Relaxed crystal structures

ScSbS3 (P21/m), relaxed in r2SCAN+D4:
{"group": "P2_1/m", "cell": {"a": 6.815, "b": 3.747, "c": 9.153, "beta": 90.54}, "sites": [["Sc", "2e", 0.0676, 0.25, 0.1774], ["Sb", "2e", 0.4196, 0.25, 0.8018], ["S", "2e", 0.0947, 0.25, 0.6721], ["S", "2e", 0.4029, 0.25, 0.3344], ["S", "2e", 0.7874, 0.25, 0.9871]]}

ScSbSe3 (P21/m), relaxed in r2SCAN+D4:
{"group": "P2_1/m", "cell": {"a": 7.012, "b": 3.891, "c": 9.713, "beta": 90.04}, "sites": [["Sc", "2e", 0.0685, 0.25, 0.1728], ["Sb", "2e", 0.4194, 0.25, 0.799], ["Se", "2e", 0.0878, 0.25, 0.6697], ["Se", "2e", 0.397, 0.25, 0.3393], ["Se", "2e", 0.7776, 0.25, 0.9904]]}

YSbS3 (P21/m), relaxed in r2SCAN+D4:
{"group": "P2_1/m", "cell": {"a": 7.151, "b": 3.936, "c": 8.823, "beta": 91.58}, "sites": [["Y", "2e", 0.0755, 0.25, 0.1994], ["Sb", "2e", 0.41, 0.25, 0.806], ["S", "2e", 0.1121, 0.25, 0.6529], ["S", "2e", 0.4357, 0.25, 0.3342], ["S", "2e", 0.7902, 0.25, 0.9858]]}

YSbS3 (P21/m), relaxed in r2SCAN+D4:
{"group": "P2_1/m", "cell": {"a": 7.528, "b": 3.995, "c": 7.675, "beta": 94.52}, "sites": [["Y", "2e", 0.085, 0.25, 0.2403], ["Sb", "2e", 0.4094, 0.25, 0.8225], ["S", "2e", 0.1295, 0.25, 0.6259], ["S", "2e", 0.4616, 0.25, 0.334], ["S", "2e", 0.8115, 0.25, 0.9725]]}

ScAsS3 (P21/m), relaxed in r2SCAN+D4:
{"group": "P2_1/m", "cell": {"a": 6.488, "b": 3.616, "c": 9.188, "beta": 90.15}, "sites": [["Sc", "2e", 0.0734, 0.25, 0.1689], ["As", "2e", 0.4095, 0.25, 0.7926], ["S", "2e", 0.1007, 0.25, 0.6721], ["S", "2e", 0.42, 0.25, 0.3314], ["S", "2e", 0.7692, 0.25, 0.9927]]}

BiScS3 (P21/m), relaxed in r2SCAN+D4:
{"group": "P2_1/m", "cell": {"a": 6.863, "b": 3.827, "c": 9.181, "beta": 90.27}, "sites": [["Sc", "2e", 0.0701, 0.25, 0.181], ["Bi", "2e", 0.4221, 0.25, 0.7996], ["S", "2e", 0.0782, 0.25, 0.6732], ["S", "2e", 0.3895, 0.25, 0.3391], ["S", "2e", 0.7847, 0.25, 0.9902]]}

LuSbS3 (P21/m), relaxed in r2SCAN+D4:
{"group": "P2_1/m", "cell": {"a": 6.955, "b": 3.855, "c": 9.167, "beta": 90.69}, "sites": [["Lu", "2e", 0.0726, 0.25, 0.1848], ["Sb", "2e", 0.4147, 0.25, 0.8017], ["S", "2e", 0.1013, 0.25, 0.6652], ["S", "2e", 0.4174, 0.25, 0.3343], ["S", "2e", 0.7848, 0.25, 0.9881]]}
